Relaxed point defects in PbZn7Al16O32 (P-43m)

Each is one defect in a periodic cell, named by the atoms that it adds and removes. Nearby atoms may have rearranged, and its site needn't be the most stable one. Unless it was free, the lattice is the bulk crystal's, which may come from another functional.

Al in place of one O atom (Al33O63Pb2Zn14, charge +2, atomic moments summing to 0.6 μB), loosely relaxed in r2SCAN:
112
Lattice="8.1613 8.1613 0 8.1613 0 -8.1613 0 8.1613 -8.1613" pbc="T T T"
Pb 8.155 8.159 -16.313
Zn 12.219 12.22 -16.311
Zn 10.186 10.188 -14.328
Zn 14.3 14.302 -14.262
Al 13.27 11.231 -13.316
Al 11.229 13.272 -13.317
Al 9.208 7.145 -13.177
Al 7.142 9.21 -13.177
O 11.345 11.346 -13.248
O 13.143 13.144 -13.206
O 7.279 7.281 -13.123
O 9.074 9.076 -13.123
Zn 16.299 12.224 -12.24
Zn 12.222 16.301 -12.24
Al 11.2 11.202 -11.444
O 13.161 11.341 -11.426
O 11.34 13.163 -11.428
O 9.066 7.297 -11.274
O 7.296 9.068 -11.274
Al 13.273 13.275 -11.327
O 6.998 5.184 -11.158
O 5.182 7 -11.158
Al 7.104 7.106 -11.236
Al 9.233 9.235 -11.237
O 11.167 9.337 -11.148
O 9.336 11.167 -11.149
Zn 10.178 6.097 -10.177
Zn 6.096 10.179 -10.177
Zn 14.276 10.205 -10.246
Zn 10.203 14.277 -10.247
O 5.115 5.116 -9.398
O 6.834 6.836 -9.393
O 9.599 9.6 -9.37
Zn 11.916 11.916 -9.259
Al 9.192 3.096 -9.217
Al 7.057 5.012 -9.218
Al 5.01 7.058 -9.219
Al 13.221 7.083 -9.196
Al 11.334 9.144 -9.231
Al 3.095 9.194 -9.217
Al 9.145 11.335 -9.23
Al 7.083 13.222 -9.197
O 7.238 3.143 -9.057
O 9.025 4.978 -9.065
O 3.142 7.24 -9.058
O 11.329 7.265 -9.053
O 4.977 9.026 -9.065
O 7.265 11.329 -9.052
O 13.174 9.067 -9.034
O 9.065 13.175 -9.034
Pb 8.181 8.182 -8.269
O 9.043 3.165 -7.275
O 7.237 4.972 -7.262
O 4.971 7.239 -7.262
O 13.156 7.257 -7.256
O 3.163 9.044 -7.275
O 7.257 13.158 -7.255
O 11.364 9.06 -7.232
O 9.062 11.365 -7.232
Al 7.13 3.106 -7.089
Al 9.182 5.061 -7.132
Al 3.104 7.132 -7.09
Al 11.249 7.099 -7.109
Al 5.059 9.183 -7.132
Al 13.259 9.152 -7.051
Al 7.097 11.251 -7.109
Al 9.151 13.26 -7.051
Al 3.563 3.565 -6.988
O 11.112 5.202 -7.041
O 5.2 11.113 -7.041
O 6.899 1.281 -6.857
O 5.207 2.995 -6.88
O 2.993 5.209 -6.881
O 1.279 6.901 -6.858
O 9.376 6.92 -6.914
O 6.919 9.378 -6.913
Zn 6.09 6.092 -6.111
Zn 10.038 10.036 -6.141
O 3.201 3.202 -5.178
O 9.313 5.181 -5.214
O 11.117 7.012 -5.211
O 5.18 9.314 -5.214
O 7.01 11.118 -5.211
O 5.211 1.149 -5.126
O 7.044 2.973 -5.132
O 1.148 5.214 -5.126
O 2.971 7.046 -5.132
Al 9.176 7.077 -5.06
Al 7.076 9.178 -5.059
Al 5.207 3.044 -4.958
Al 3.042 5.21 -4.957
O 7.232 7.233 -4.984
O 9.008 9.01 -4.975
O 4.966 4.969 -4.928
Zn 8.172 4.126 -4.074
Zn 4.125 8.173 -4.075
O 9.035 7.245 -3.172
O 7.244 9.036 -3.171
O 4.94 3.158 -3.146
O 3.157 4.942 -3.146
Al 7.09 7.091 -3.102
Al 9.191 9.192 -3.102
O 2.962 1.163 -3.005
O 1.16 2.964 -3.004
Al 3.047 3.049 -3.023
Al 5.083 5.083 -3.031
O 6.984 5.16 -2.955
O 5.16 6.985 -2.955
O 1.258 1.259 -1.281
O 6.881 6.881 -1.263
O 2.96 2.962 -1.148
O 5.166 5.167 -1.14

Al in place of one O atom (Al33O63Pb2Zn14, charge -2, atomic moments summing to 0.5 μB), loosely relaxed in r2SCAN:
112
Lattice="8.1613 8.1613 0 8.1613 0 -8.1613 0 8.1613 -8.1613" pbc="T T T"
Pb 16.198 16.197 -16.076
Zn 13.886 13.891 -14.711
Zn 10.195 10.191 -14.293
Al 6.99 7.004 -13.542
Al 9.335 7.065 -13.161
Al 13.238 11.203 -13.235
Al 11.208 13.236 -13.237
O 9.106 9.121 -13.106
Al 7.059 9.349 -13.135
O 11.312 11.309 -13.143
O 13.041 13.035 -13.13
Zn 8.141 4.185 -12.285
Zn 4.204 8.13 -12.291
Zn 12.251 8.183 -12.216
Zn 8.186 12.254 -12.216
Al 9.256 9.255 -11.258
O 13.146 11.331 -11.333
O 11.335 13.143 -11.334
Al 7.182 7.199 -11.204
O 9.171 7.351 -11.222
O 7.353 9.184 -11.209
Al 11.25 11.249 -11.236
Al 13.267 13.264 -11.236
O 6.984 5.114 -11.057
O 11.182 9.36 -11.14
O 9.362 11.183 -11.139
O 5.107 6.976 -11.043
Zn 10.212 6.082 -10.203
Zn 6.075 10.217 -10.196
Zn 14.297 10.233 -10.192
Zn 10.238 14.294 -10.194
O 6.905 6.901 -9.404
O 9.48 9.478 -9.432
O 5.197 5.187 -9.296
O 11.165 11.164 -9.34
Al 9.183 3.063 -9.207
Al 7.107 5.053 -9.212
Al 5.057 7.1 -9.206
Al 13.184 7.139 -9.247
Al 3.07 9.177 -9.209
Al 11.283 9.243 -9.228
Al 9.244 11.281 -9.229
Al 7.138 13.184 -9.245
O 11.277 7.302 -9.115
O 13.148 9.101 -9.08
O 7.302 11.278 -9.112
O 9.099 13.146 -9.081
O 7.262 3.185 -9.037
O 9.065 4.979 -9.044
O 3.192 7.257 -9.038
O 4.984 9.061 -9.041
Pb 8.198 8.198 -8.193
Zn 12.249 12.246 -8.201
O 13 7.304 -7.416
O 7.302 13.001 -7.41
O 9.054 3.187 -7.252
O 7.274 5.029 -7.255
O 5.034 7.27 -7.254
O 3.192 9.051 -7.252
O 11.292 9.097 -7.287
O 9.097 11.291 -7.287
Al 7.081 3.169 -7.106
Al 9.218 5.051 -7.114
Al 3.177 7.077 -7.11
Al 11.219 7.147 -7.14
Al 5.055 9.216 -7.113
Al 13.191 9.26 -7.094
Al 7.148 11.219 -7.139
Al 9.261 13.191 -7.099
O 5.163 3.076 -6.995
O 3.079 5.156 -6.992
O 11.143 5.181 -7.015
O 5.183 11.141 -7.014
O 6.834 1.423 -6.9
O 1.437 6.83 -6.928
O 9.41 6.888 -6.889
O 6.89 9.41 -6.886
Zn 6.128 6.124 -6.087
Zn 10.228 10.228 -6.084
O 5.038 1.32 -5.213
O 1.308 5.044 -5.216
O 9.32 5.187 -5.183
O 3.056 6.981 -5.152
O 11.132 7.004 -5.192
O 5.189 9.317 -5.181
O 7.007 11.131 -5.19
Al 5.063 3.127 -5.094
O 6.977 3.064 -5.147
Al 3.12 5.067 -5.092
O 3.185 3.19 -4.953
Al 9.229 7.119 -5.041
O 7.272 7.269 -4.974
O 9.061 9.058 -4.981
Al 7.122 9.226 -5.04
O 5.001 5.005 -4.947
O 4.966 3.196 -3.158
O 3.193 4.967 -3.158
O 9.059 7.254 -3.163
O 7.259 9.056 -3.162
Al 3.052 3.049 -3.071
Al 7.12 7.117 -3.081
Al 9.214 9.206 -3.066
O 2.981 1.131 -2.978
O 1.136 2.974 -2.976
Al 5.084 5.085 -3.046
O 6.999 5.181 -2.977
O 5.182 6.999 -2.978
O 6.878 6.875 -1.272
O 1.234 1.226 -1.23
O 2.954 2.95 -1.16
O 5.169 5.169 -1.146
Zn 4.04 4.038 -0.032

Al in place of one Zn atom (Al33O64Pb2Zn13, charge +1), loosely relaxed in r2SCAN:
112
Lattice="8.1613 8.1613 0 8.1613 0 -8.1613 0 8.1613 -8.1613" pbc="T T T"
Zn 10.23 10.2 -14.286
Zn 14.276 14.266 -14.27
Al 13.259 11.231 -13.256
Al 9.213 7.106 -13.22
O 7.263 7.269 -13.158
O 9.059 9.066 -13.161
Al 7.115 9.206 -13.194
Al 11.249 13.239 -13.243
O 11.341 11.341 -13.145
O 13.147 13.139 -13.142
Zn 4.081 8.162 -12.239
Al 7.108 7.105 -11.268
O 9.057 7.271 -11.33
O 7.264 9.065 -11.324
Al 9.208 9.206 -11.291
O 13.146 11.345 -11.348
O 11.343 13.141 -11.346
O 11.126 9.348 -11.165
O 9.238 11.227 -11.23
Al 11.249 11.244 -11.247
Al 13.259 13.252 -11.234
O 7.006 5.185 -11.141
O 5.185 7.001 -11.145
Zn 10.208 6.107 -10.222
Zn 6.093 10.203 -10.205
Zn 14.275 10.218 -10.222
Zn 10.23 14.281 -10.205
O 9.427 9.484 -9.484
O 6.891 6.899 -9.423
O 11.127 11.163 -9.351
O 5.184 5.181 -9.325
Al 9.215 3.108 -9.22
Al 7.107 5.055 -9.22
Al 5.052 7.108 -9.217
Al 13.214 7.097 -9.227
Al 3.111 9.214 -9.217
Al 11.27 9.226 -9.227
Al 9.209 11.29 -9.208
Al 7.114 13.193 -9.207
O 7.264 3.166 -9.055
O 9.059 4.997 -9.057
O 3.169 7.266 -9.06
O 11.323 7.265 -9.06
O 4.993 9.057 -9.059
O 13.161 9.058 -9.06
O 7.265 11.323 -9.067
O 9.059 13.16 -9.068
Zn 4.08 4.087 -8.164
Pb 8.194 8.162 -8.17
Pb 16.29 8.162 -8.166
Zn 4.08 12.235 -8.165
O 9.058 3.162 -7.259
O 7.264 4.999 -7.26
O 4.99 7.267 -7.27
O 13.16 7.265 -7.267
O 3.17 9.056 -7.27
O 11.324 9.058 -7.266
O 9.058 11.329 -7.273
O 7.264 13.155 -7.272
Al 7.115 3.128 -7.118
Al 9.208 5.033 -7.123
Al 3.107 7.11 -7.112
Al 11.268 7.098 -7.099
Al 5.053 9.213 -7.112
Al 13.216 9.224 -7.1
Al 7.108 11.266 -7.108
Al 9.213 13.219 -7.108
O 5.197 3.001 -6.978
O 2.975 5.182 -7.004
O 11.125 5.161 -6.978
O 5.185 11.141 -7.004
O 1.266 6.903 -6.903
O 6.894 9.42 -6.902
O 6.899 1.321 -6.839
O 9.423 6.839 -6.841
Zn 6.092 6.123 -6.126
Zn 10.207 10.219 -6.109
O 5.197 1.187 -5.164
O 1.155 5.186 -5.189
O 2.975 7.002 -5.185
O 11.126 6.975 -5.164
O 5.185 9.322 -5.185
O 7.006 11.137 -5.188
Al 5.073 3.084 -5.082
O 7.085 3.065 -5.097
Al 3.063 5.092 -5.095
O 9.239 5.097 -5.098
Al 7.108 9.217 -5.058
O 3.176 3.184 -4.982
O 4.981 4.982 -4.984
Al 9.208 7.118 -5.034
O 7.264 7.257 -5.001
O 9.059 9.054 -4.997
Al 8.162 4.082 -4.083
Zn 4.08 8.161 -4.09
Zn 8.161 12.242 -4.084
O 4.981 3.182 -3.185
O 3.176 4.979 -3.188
O 9.058 7.258 -3.163
O 7.265 9.053 -3.168
Al 3.064 3.072 -3.075
Al 5.073 5.079 -3.087
O 7.083 5.095 -3.067
Al 7.114 7.118 -3.131
Al 9.216 9.217 -3.109
O 2.977 1.162 -2.984
O 1.156 2.976 -2.979
O 5.197 6.975 -3.004
O 1.272 1.264 -1.264
O 6.895 6.837 -1.324
O 2.977 2.981 -1.166
O 5.196 5.16 -1.19

Al in place of one Pb atom (Al33O64PbZn14, charge +1), loosely relaxed in r2SCAN:
112
Lattice="8.1613 8.1613 0 8.1613 0 -8.1613 0 8.1613 -8.1613" pbc="T T T"
Al 8.159 8.16 -16.314
Zn 10.219 10.219 -14.251
Zn 14.259 14.259 -14.253
Al 9.17 7.147 -13.232
O 7.257 7.257 -13.152
Al 7.147 9.17 -13.232
Al 13.247 11.23 -13.239
Al 11.23 13.247 -13.239
O 9.06 9.06 -13.149
O 11.34 11.34 -13.129
O 13.138 13.138 -13.131
Al 7.102 7.102 -11.258
O 9.052 7.262 -11.326
O 7.263 9.052 -11.326
Al 9.213 9.213 -11.256
O 13.136 11.341 -11.333
O 11.34 13.136 -11.333
Al 11.231 11.231 -11.222
Al 13.246 13.246 -11.224
O 7.001 5.174 -11.134
O 5.174 7.001 -11.134
O 11.142 9.315 -11.133
O 9.315 11.142 -11.133
Zn 10.193 6.122 -10.181
Zn 6.122 10.193 -10.181
Zn 14.256 10.219 -10.215
Zn 10.219 14.257 -10.214
O 6.878 6.877 -9.424
O 9.435 9.434 -9.422
O 5.172 5.172 -9.306
O 11.144 11.145 -9.305
Al 9.169 3.074 -9.161
Al 7.102 5.045 -9.204
Al 5.045 7.102 -9.203
Al 13.244 7.147 -9.161
Al 3.075 9.169 -9.161
Al 11.267 9.214 -9.202
Al 9.214 11.267 -9.202
Al 7.146 13.244 -9.161
O 7.255 3.153 -9.051
O 3.154 7.255 -9.051
O 13.16 9.06 -9.05
O 9.06 13.16 -9.05
O 9.052 4.98 -9.042
O 11.337 7.264 -9.043
O 4.98 9.052 -9.042
O 7.264 11.337 -9.043
Pb 8.162 8.164 -8.152
Zn 4.077 4.077 -8.129
O 7.262 4.978 -7.253
O 4.978 7.262 -7.253
O 11.337 9.055 -7.252
O 9.054 11.337 -7.252
O 9.059 3.157 -7.247
O 13.159 7.259 -7.248
O 3.157 9.059 -7.247
O 7.259 13.159 -7.248
O 7.104 1.052 -7.094
Al 7.146 3.07 -7.138
Al 9.211 5.049 -7.093
O 1.052 7.104 -7.095
Al 3.07 7.146 -7.138
Al 11.266 7.105 -7.094
Al 5.049 9.212 -7.093
Al 13.242 9.172 -7.136
Al 7.104 11.266 -7.094
Al 9.172 13.242 -7.136
O 5.245 2.911 -7.019
O 2.911 5.245 -7.019
O 11.142 5.175 -6.994
O 5.174 11.143 -6.994
O 9.432 6.883 -6.873
O 6.883 9.432 -6.872
Zn 6.119 6.12 -6.112
Zn 10.193 10.193 -6.11
O 5.246 1.126 -5.235
O 7.028 2.909 -5.235
O 1.126 5.246 -5.235
O 9.312 5.172 -5.163
O 2.909 7.028 -5.235
O 11.144 7.004 -5.163
O 5.171 9.312 -5.163
O 7.004 11.144 -5.163
Al 5.103 3.053 -5.093
Al 3.053 5.102 -5.093
O 3.175 3.175 -4.969
O 4.979 4.979 -4.969
Al 9.213 7.103 -5.04
O 7.262 7.262 -4.97
O 9.052 9.053 -4.968
Al 7.103 9.214 -5.04
Zn 4.08 0.016 -4.065
Zn 0.016 4.08 -4.065
Zn 8.139 4.074 -4.066
Zn 4.074 8.139 -4.066
O 4.981 3.174 -3.165
O 3.174 4.981 -3.165
Al 7.145 7.145 -3.067
O 9.057 7.256 -3.148
O 7.256 9.058 -3.148
Al 9.17 9.17 -3.062
Al 3.053 3.053 -3.043
Al 5.101 5.101 -3.043
O 2.91 1.127 -2.901
O 1.128 2.91 -2.901
O 7.028 5.244 -2.902
O 5.245 7.028 -2.902
O 2.909 2.91 -1.118
O 5.244 5.244 -1.118
O 1.054 1.054 -1.044
O 7.101 7.101 -1.038
Zn 4.076 4.077 -0.006

Pb in place of one O atom (Al32O63Pb3Zn14, charge +2), loosely relaxed in r2SCAN:
112
Lattice="8.1613 8.1613 0 8.1613 0 -8.1613 0 8.1613 -8.1613" pbc="T T T"
Pb 16.29 16.304 -16.301
Zn 13.462 13.508 -15.141
Zn 10.221 10.229 -14.26
Pb 14.851 14.874 -13.706
Al 13.25 11.227 -13.201
Al 11.214 13.266 -13.201
Al 9.435 7.168 -13.099
O 9.056 9.074 -13.113
Al 7.163 9.466 -13.103
O 11.336 11.353 -13.125
O 13.101 13.109 -13.078
Zn 8.154 4.069 -12.207
Zn 4.06 8.161 -12.211
Zn 12.287 8.21 -12.198
Zn 8.199 12.304 -12.196
O 9.105 7.32 -11.266
O 7.301 9.115 -11.275
O 13.152 11.362 -11.312
O 11.345 13.173 -11.312
Al 9.262 9.277 -11.224
Al 11.25 11.268 -11.213
Al 13.251 13.263 -11.185
O 7.022 5.231 -11.113
O 5.229 7.031 -11.123
Al 7.197 7.199 -11.077
O 11.162 9.365 -11.139
O 9.347 11.18 -11.136
Zn 10.22 6.094 -10.166
Zn 6.083 10.237 -10.164
Zn 14.278 10.229 -10.213
Zn 10.205 14.299 -10.211
O 9.459 9.481 -9.423
O 5.191 5.206 -9.297
O 6.903 6.913 -9.327
Al 13.18 7.183 -9.257
O 11.164 11.183 -9.315
Al 9.158 3.078 -9.22
Al 7.108 5.061 -9.17
Al 5.051 7.12 -9.17
Al 3.068 9.168 -9.222
Al 11.277 9.267 -9.212
Al 9.248 11.297 -9.208
Al 7.16 13.204 -9.247
O 11.284 7.32 -9.093
O 13.155 9.115 -9.068
O 7.299 11.31 -9.082
O 9.092 13.176 -9.06
O 7.251 3.169 -9.033
O 9.06 4.975 -9.041
O 3.159 7.262 -9.035
O 4.966 9.07 -9.042
Zn 4.089 4.099 -8.138
Pb 8.206 8.222 -8.114
O 13.033 7.347 -7.378
O 7.327 13.063 -7.35
O 9.058 3.164 -7.252
O 3.152 9.067 -7.253
O 11.308 9.113 -7.261
O 9.096 11.324 -7.256
O 7.265 4.998 -7.246
O 4.986 7.276 -7.245
Al 7.103 3.134 -7.091
Al 9.208 5.042 -7.102
Al 3.12 7.113 -7.089
Al 11.218 7.189 -7.13
Al 5.03 9.218 -7.1
Al 13.198 9.257 -7.11
Al 7.168 11.24 -7.119
Al 9.245 13.211 -7.103
O 5.184 2.99 -6.969
O 2.98 5.196 -6.97
O 11.232 5.192 -7.006
O 5.178 11.239 -7.003
O 9.433 6.859 -6.893
O 6.846 9.449 -6.889
O 6.906 1.287 -6.802
O 1.271 6.915 -6.801
Zn 6.099 6.109 -6.099
Zn 10.199 10.209 -6.085
O 9.34 5.181 -5.188
O 11.14 7.018 -5.188
O 5.166 9.352 -5.186
O 7.002 11.154 -5.181
O 5.221 1.156 -5.134
Al 5.069 3.1 -5.068
O 6.996 3.088 -5.146
Al 3.085 5.081 -5.067
O 1.15 5.221 -5.132
O 3.065 7.009 -5.145
Al 9.203 7.108 -5.053
Al 7.093 9.218 -5.05
O 3.171 3.179 -4.968
O 4.968 4.983 -4.957
O 7.247 7.261 -4.995
O 9.033 9.047 -5.004
O 4.953 3.176 -3.156
O 3.164 4.963 -3.154
O 9.033 7.252 -3.174
O 7.237 9.051 -3.171
Al 3.033 3.044 -3.089
Al 5.069 5.082 -3.052
Al 7.09 7.106 -3.111
Al 9.179 9.191 -3.115
O 2.938 1.134 -2.981
O 1.125 2.948 -2.979
O 6.971 5.174 -2.964
O 5.157 6.985 -2.967
O 1.213 1.223 -1.265
O 6.865 6.887 -1.278
O 2.895 2.905 -1.205
O 5.161 5.174 -1.073
Zn 3.933 3.932 -0.121

Pb in place of one O atom (Al32O63Pb3Zn14, charge +4), loosely relaxed in r2SCAN:
112
Lattice="8.1613 8.1613 0 8.1613 0 -8.1613 0 8.1613 -8.1613" pbc="T T T"
Pb 8.169 8.166 -16.314
Zn 12.229 12.225 -16.315
Zn 10.165 10.163 -14.361
Zn 14.265 14.26 -14.283
Al 13.26 11.217 -13.311
O 11.332 11.329 -13.297
Al 11.22 13.257 -13.311
Al 9.196 7.085 -13.229
O 7.251 7.247 -13.157
O 9.047 9.044 -13.175
Al 7.088 9.192 -13.229
O 13.117 13.115 -13.172
Al 11.169 11.166 -11.544
O 13.062 11.305 -11.353
O 11.307 13.059 -11.353
Al 7.086 7.082 -11.277
O 9.054 7.263 -11.32
O 7.267 9.049 -11.32
Al 9.197 9.194 -11.304
Al 13.229 13.226 -11.3
O 6.96 5.143 -11.156
O 5.147 6.957 -11.156
O 11.151 9.329 -11.166
O 9.331 11.147 -11.167
Zn 10.171 6.027 -10.254
Zn 6.031 10.166 -10.253
Zn 14.287 10.193 -10.247
Zn 10.195 14.285 -10.247
O 6.834 6.83 -9.421
O 9.609 9.605 -9.41
Al 7.139 5.019 -9.276
O 5.104 5.101 -9.291
Al 5.023 7.135 -9.276
Al 11.266 8.915 -9.303
Al 8.917 11.262 -9.304
Al 9.224 3.101 -9.221
Al 13.223 7.041 -9.216
Al 3.105 9.22 -9.221
Al 7.044 13.22 -9.217
O 7.238 3.159 -9.061
O 11.315 7.149 -9.085
O 3.163 7.235 -9.061
O 13.096 9.063 -9.095
O 7.151 11.311 -9.084
O 9.066 13.092 -9.096
O 9.021 4.992 -9.047
O 4.996 9.018 -9.046
Pb 11.704 11.704 -8.667
Pb 8.186 8.184 -8.265
O 9.028 3.182 -7.271
O 13.133 7.239 -7.291
O 3.185 9.025 -7.271
O 11.314 9.042 -7.321
O 9.046 11.31 -7.322
O 7.243 13.129 -7.291
Zn 5.058 5.048 -7.236
O 7.16 4.99 -7.246
O 4.994 7.157 -7.246
O 5.116 3.015 -7.062
Al 7.145 3.059 -7.124
O 3.021 5.114 -7.062
Al 9.207 5.066 -7.112
Al 3.063 7.14 -7.125
Al 11.243 7.075 -7.112
Al 13.193 9.136 -7.109
Al 5.069 9.204 -7.111
Al 7.077 11.24 -7.112
Al 9.139 13.19 -7.11
O 11.11 5.191 -7.031
O 5.194 11.107 -7.03
O 6.833 1.266 -6.912
O 1.269 6.83 -6.913
O 9.37 6.922 -6.9
O 6.925 9.366 -6.899
Zn 10.19 10.186 -6.112
Zn 6.283 6.288 -5.851
O 5.15 1.144 -5.202
O 6.969 2.967 -5.208
O 1.148 5.148 -5.203
O 9.308 5.193 -5.198
O 2.971 6.966 -5.208
O 11.141 6.991 -5.203
O 5.196 9.305 -5.197
O 6.994 11.138 -5.203
Al 5.069 3.017 -5.062
O 4.988 4.985 -5.058
Al 3.021 5.066 -5.062
O 3.18 3.176 -5.005
Al 9.256 7.143 -5.034
O 9.088 9.085 -4.973
Al 7.146 9.253 -5.034
O 7.359 7.355 -4.902
Zn 8.127 4.103 -4.125
Zn 4.106 8.123 -4.124
Zn 12.212 8.153 -4.081
Zn 8.158 12.209 -4.082
O 4.977 3.191 -3.205
O 3.196 4.973 -3.206
Al 3.07 3.066 -3.069
Al 5.091 5.087 -3.072
Al 7.144 7.141 -3.051
O 9.085 7.287 -3.144
O 7.29 9.082 -3.144
Al 9.236 9.232 -3.093
O 3 1.168 -2.972
O 1.171 2.997 -2.971
O 6.998 5.191 -2.988
O 5.195 6.995 -2.989
O 1.279 1.275 -1.261
O 2.985 2.981 -1.16
O 5.166 5.163 -1.17
O 6.89 6.887 -1.245

Pb in place of one O atom (Al32O63Pb3Zn14, charge -2), loosely relaxed in r2SCAN:
112
Lattice="8.1613 8.1613 0 8.1613 0 -8.1613 0 8.1613 -8.1613" pbc="T T T"
Pb 8.054 8.069 -16.12
Zn 13.695 13.707 -14.808
Zn 10.194 10.216 -14.302
Pb 6.915 6.936 -13.545
Al 9.356 7.119 -13.199
Al 7.107 9.376 -13.198
Al 13.213 11.195 -13.197
Al 11.181 13.227 -13.198
O 9.133 9.15 -13.095
O 11.282 11.297 -13.113
O 12.988 13.003 -13.08
Zn 8.096 4.241 -12.296
Zn 4.23 8.109 -12.298
Zn 12.244 8.189 -12.204
Zn 8.179 12.256 -12.202
O 13.119 11.318 -11.295
O 11.303 13.132 -11.296
O 9.135 7.333 -11.249
O 7.323 9.151 -11.247
Al 9.233 9.246 -11.249
Al 11.224 11.238 -11.215
Al 13.241 13.256 -11.199
Al 7.138 7.146 -11.136
O 11.159 9.347 -11.123
O 9.335 11.173 -11.121
O 6.96 5.088 -10.982
O 5.068 6.972 -10.981
Zn 10.202 6.087 -10.21
Zn 6.075 10.212 -10.21
Zn 14.297 10.233 -10.179
Zn 10.221 14.309 -10.179
O 6.889 6.905 -9.353
O 9.452 9.465 -9.425
O 5.174 5.188 -9.252
O 11.135 11.149 -9.319
Al 9.177 3.086 -9.226
Al 7.085 5.049 -9.169
Al 5.033 7.1 -9.168
Al 13.172 7.143 -9.247
Al 3.07 9.191 -9.224
Al 11.264 9.234 -9.218
Al 9.22 11.277 -9.216
Al 7.128 13.185 -9.247
O 11.26 7.303 -9.111
O 13.136 9.102 -9.07
O 7.289 11.273 -9.11
O 9.088 13.149 -9.07
O 7.26 3.188 -9.025
O 9.062 4.993 -9.034
O 3.171 7.275 -9.023
O 4.978 9.076 -9.033
Zn 12.219 12.234 -8.183
Pb 8.191 8.207 -8.149
O 12.995 7.285 -7.422
O 7.273 13.008 -7.422
O 9.057 3.2 -7.256
O 3.182 9.073 -7.254
O 11.292 9.094 -7.273
O 9.08 11.304 -7.271
O 7.271 5.037 -7.242
O 5.021 7.286 -7.241
Al 7.077 3.188 -7.113
Al 9.22 5.053 -7.109
Al 3.171 7.093 -7.112
Al 11.218 7.151 -7.124
Al 5.036 9.234 -7.107
Al 13.2 9.263 -7.096
Al 7.137 11.232 -7.123
Al 9.248 13.213 -7.096
O 5.156 3.08 -6.989
O 3.063 5.17 -6.989
O 11.152 5.178 -6.999
O 5.165 11.166 -6.997
O 6.845 1.452 -6.936
O 1.435 6.859 -6.935
O 9.415 6.881 -6.878
O 6.865 9.429 -6.876
Zn 6.119 6.131 -6.082
Zn 10.223 10.232 -6.079
O 5.07 1.321 -5.213
O 6.987 3.072 -5.16
O 1.303 5.088 -5.211
O 9.307 5.187 -5.174
O 3.053 7.001 -5.159
O 11.121 7 -5.175
O 5.173 9.322 -5.173
O 6.986 11.136 -5.174
Al 5.062 3.13 -5.096
Al 3.114 5.077 -5.096
O 3.184 3.2 -4.965
O 4.995 5.011 -4.951
Al 9.223 7.123 -5.03
O 7.262 7.276 -4.972
O 9.048 9.062 -4.987
Al 7.109 9.237 -5.029
O 4.965 3.202 -3.166
O 3.189 4.979 -3.167
O 9.048 7.264 -3.156
O 7.251 9.061 -3.156
Al 3.044 3.057 -3.088
Al 5.075 5.089 -3.051
Al 7.112 7.125 -3.075
Al 9.213 9.227 -3.079
O 2.983 1.141 -2.996
O 1.127 2.998 -2.997
O 6.99 5.187 -2.975
O 5.174 7.003 -2.975
O 1.245 1.261 -1.254
O 6.86 6.874 -1.264
O 2.948 2.963 -1.182
O 5.154 5.167 -1.15
Zn 4.017 4.027 -0.052

Pb in place of one O atom (Al32O63Pb3Zn14, charge -4), loosely relaxed in r2SCAN:
112
Lattice="8.1613 8.1613 0 8.1613 0 -8.1613 0 8.1613 -8.1613" pbc="T T T"
Zn 12.293 12.309 -16.278
Pb 8.066 8.079 -16.095
Zn 13.624 13.639 -14.92
Zn 10.198 10.212 -14.321
Pb 6.855 6.876 -13.595
Al 9.315 7.089 -13.223
Al 7.079 9.333 -13.223
Al 13.213 11.186 -13.221
Al 11.17 13.229 -13.221
O 9.113 9.128 -13.123
O 11.269 11.285 -13.123
O 12.972 12.989 -13.009
Zn 8.1 4.244 -12.296
Zn 4.235 8.111 -12.299
Zn 12.232 8.181 -12.203
Zn 8.17 12.247 -12.2
O 9.116 7.311 -11.264
O 7.301 9.128 -11.264
Al 9.214 9.227 -11.275
O 13.098 11.284 -11.294
O 11.269 13.111 -11.295
Al 7.114 7.121 -11.168
Al 11.209 11.223 -11.237
Al 13.21 13.226 -11.199
O 11.13 9.33 -11.146
O 9.316 11.143 -11.146
O 6.936 5.054 -10.99
O 5.035 6.947 -10.988
Zn 10.207 6.077 -10.203
Zn 6.066 10.217 -10.203
Zn 14.297 10.237 -10.184
Zn 10.225 14.31 -10.185
O 9.45 9.462 -9.455
O 6.853 6.867 -9.384
O 5.154 5.167 -9.258
O 11.125 11.139 -9.347
Al 9.216 3.123 -9.185
Al 7.071 5.036 -9.182
Al 5.021 7.086 -9.182
Al 13.18 7.118 -9.229
Al 3.108 9.231 -9.186
Al 11.254 9.227 -9.234
Al 9.212 11.268 -9.233
Al 7.103 13.194 -9.228
O 11.258 7.296 -9.109
O 13.112 9.132 -9.116
O 7.281 11.272 -9.108
O 9.118 13.126 -9.117
O 7.26 3.188 -9.018
O 9.023 5.019 -9.026
O 3.173 7.274 -9.017
O 5.004 9.037 -9.025
Pb 8.177 8.196 -8.214
Zn 12.198 12.209 -8.203
O 12.985 7.452 -7.409
O 7.44 13 -7.409
O 11.245 9.13 -7.3
O 9.115 11.258 -7.299
O 9.018 3.212 -7.233
O 7.242 5.043 -7.236
O 5.028 7.256 -7.235
O 3.197 9.032 -7.233
Al 7.072 3.18 -7.113
Al 9.152 5.1 -7.069
Al 3.164 7.085 -7.113
Al 11.214 7.136 -7.111
Al 5.083 9.166 -7.068
Al 13.16 9.284 -7.124
Al 7.119 11.231 -7.11
Al 9.27 13.173 -7.125
O 6.811 1.449 -6.951
O 5.145 3.089 -6.994
O 3.074 5.157 -6.995
O 10.945 5.212 -6.944
O 1.433 6.823 -6.949
O 5.194 10.96 -6.943
O 9.356 6.975 -6.836
O 6.958 9.373 -6.833
Zn 6.155 6.169 -6.056
Zn 10.223 10.236 -6.067
O 5.05 1.322 -5.228
O 6.98 3.05 -5.165
O 1.306 5.066 -5.226
O 3.034 6.992 -5.165
O 11.113 7.024 -5.155
O 7.007 11.13 -5.153
Al 5.06 3.125 -5.101
Al 3.11 5.074 -5.101
O 9.259 5.236 -5.123
O 5.22 9.275 -5.122
O 3.191 3.205 -4.955
O 5.005 5.019 -4.982
Al 9.23 7.157 -4.996
Al 7.141 9.246 -4.995
O 7.287 7.303 -4.938
O 9.08 9.096 -4.931
O 4.99 3.212 -3.198
O 3.199 5.003 -3.198
Al 5.114 5.127 -3.118
Al 7.137 7.151 -3.05
O 9.074 7.311 -3.12
O 7.295 9.09 -3.12
O 3.018 1.175 -2.959
O 1.161 3.033 -2.959
Al 3.081 3.093 -3.049
O 7.042 5.232 -3.002
O 5.218 7.056 -3.002
Al 9.246 9.26 -3.039
O 5.194 5.208 -1.345
O 1.285 1.301 -1.215
O 6.889 6.904 -1.244
O 3.005 3.019 -1.129
